Relaxed crystal structures

CuBS2 (P-4m2), relaxed in r2SCAN:
{"group": "P-4m2", "cell": {"a": 3.245, "c": 5.358}, "sites": [["B", "1a", 0, 0, 0], ["Cu", "1c", 0.5, 0.5, 0.5], ["S", "2g", 0, 0.5, 0.2092]]}

CuB4As3S2 (I-4m2), relaxed in r2SCAN:
{"group": "I-4m2", "cell": {"a": 3.349, "c": 24.883}, "sites": [["Cu", "2a", 0, 0, 0], ["S", "4f", 0, 0.5, 0.0607], ["B", "4e", 0, 0, 0.3947], ["As", "4f", 0, 0.5, 0.8465], ["B", "4e", 0, 0, 0.2017], ["As", "2c", 0, 0.5, 0.25]]}

CaCuB3As (I4/mmm), relaxed in r2SCAN:
{"group": "I4/mmm", "cell": {"a": 4.142, "c": 18.249}, "sites": [["Ca", "4e", 0, 0, 0.3935], ["Cu", "4d", 0, 0.5, 0.25], ["B", "8i", 0.2996, 0, 0], ["B", "4e", 0, 0, 0.0668], ["As", "4e", 0, 0, 0.1779]]}

CuB3S4 (C2/m), relaxed in r2SCAN:
{"group": "C2/m", "cell": {"a": 16.197, "b": 3.126, "c": 9.088, "beta": 91.91}, "sites": [["Cu", "4i", 0.6388, 0, 0.824], ["B", "4i", 0.0294, 0, 0.0807], ["B", "4i", 0.0281, 0, 0.4205], ["B", "4i", 0.6694, 0, 0.2576], ["S", "4i", 0.9612, 0, 0.2429], ["S", "4i", 0.6038, 0, 0.0747], ["S", "4i", 0.6016, 0, 0.4282], ["S", "4i", 0.2382, 0, 0.2735]]}

CuB4S5 (C2/m), relaxed in r2SCAN:
{"group": "C2/m", "cell": {"a": 17.224, "b": 3.116, "c": 14.346, "beta": 129.29}, "sites": [["Cu", "4i", 0.711, 0, 0.1395], ["B", "4i", 0.9888, 0, 0.9307], ["B", "4i", 0.5758, 0, 0.8126], ["B", "4i", 0.8722, 0, 0.6021], ["B", "4i", 0.7951, 0, 0.6382], ["S", "4i", 0.8495, 0, 0.804], ["S", "4i", 0.5598, 0, 0.9353], ["S", "4i", 0.4587, 0, 0.646], ["S", "4i", 0.1546, 0, 0.8463], ["S", "4i", 0.7962, 0, 0.427]]}

CuB3SeS3 (C2/m), relaxed in r2SCAN:
{"group": "C2/m", "cell": {"a": 16.258, "b": 3.158, "c": 9.383, "beta": 91.66}, "sites": [["Cu", "4i", 0.6541, 0, 0.8572], ["B", "4i", 0.0278, 0, 0.0791], ["B", "4i", 0.0275, 0, 0.4228], ["B", "4i", 0.6658, 0, 0.2571], ["Se", "4i", 0.9521, 0, 0.2429], ["S", "4i", 0.602, 0, 0.0789], ["S", "4i", 0.6001, 0, 0.4249], ["S", "4i", 0.2346, 0, 0.2718]]}

CuB3SeS3 (C2/m), relaxed in r2SCAN:
{"group": "C2/m", "cell": {"a": 16.405, "b": 3.191, "c": 9.187, "beta": 90.69}, "sites": [["Cu", "4i", 0.6331, 0, 0.7796], ["B", "4i", 0.0294, 0, 0.0782], ["B", "4i", 0.0288, 0, 0.4214], ["B", "4i", 0.6727, 0, 0.2687], ["S", "4i", 0.9646, 0, 0.2466], ["Se", "4i", 0.6105, 0, 0.0683], ["S", "4i", 0.6004, 0, 0.431], ["S", "4i", 0.2391, 0, 0.2873]]}

CuB3SeS3 (Immm), relaxed in r2SCAN:
{"group": "Immm", "cell": {"a": 13.69, "b": 3.176, "c": 10.852}, "sites": [["Cu", "4j", 0.5, 0, 0.1656], ["B", "8m", 0.1146, 0, 0.0805], ["B", "4f", 0.28, 0.5, 0], ["S", "4i", 0, 0, 0.1794], ["S", "8m", 0.3077, 0, 0.363], ["Se", "4e", 0.3747, 0, 0]]}
